Relaxed crystal structures

CuMnVO5 (C2/c), relaxed in r2SCAN:
{"group": "C2/c", "cell": {"a": 7.783, "b": 7.709, "c": 7.064, "beta": 116.4}, "sites": [["Mn", "4a", 0, 0, 0], ["Cu", "4c", 0.25, 0.25, 0], ["V", "4e", 0, 0.3893, 0.25], ["O", "4e", 0, 0.9305, 0.25], ["O", "8f", 0.962, 0.7457, 0.9232], ["O", "8f", 0.6981, 0.9832, 0.8758]]}

CuFeVO5 (C2/c), relaxed in r2SCAN+U:
{"group": "C2/c", "cell": {"a": 8.273, "b": 7.456, "c": 7.55, "beta": 126.25}, "sites": [["Fe", "4a", 0, 0, 0], ["Cu", "4c", 0.25, 0.25, 0], ["V", "4e", 0, 0.3901, 0.25], ["O", "4e", 0, 0.8851, 0.25], ["O", "8f", 1.0184, 0.744, 0.9391], ["O", "8f", 0.706, 0.9699, 0.8498]]}

CuCrVO5 (C2/c), relaxed in r2SCAN:
{"group": "C2/c", "cell": {"a": 8.155, "b": 7.425, "c": 7.431, "beta": 125.96}, "sites": [["Cr", "4a", 0, 0, 0], ["Cu", "4c", 0.25, 0.25, 0], ["V", "4e", 0, 0.3879, 0.25], ["O", "4e", 0, 0.889, 0.25], ["O", "8f", 0.02, 0.7489, 0.9411], ["O", "8f", 0.708, 0.9716, 0.847]]}
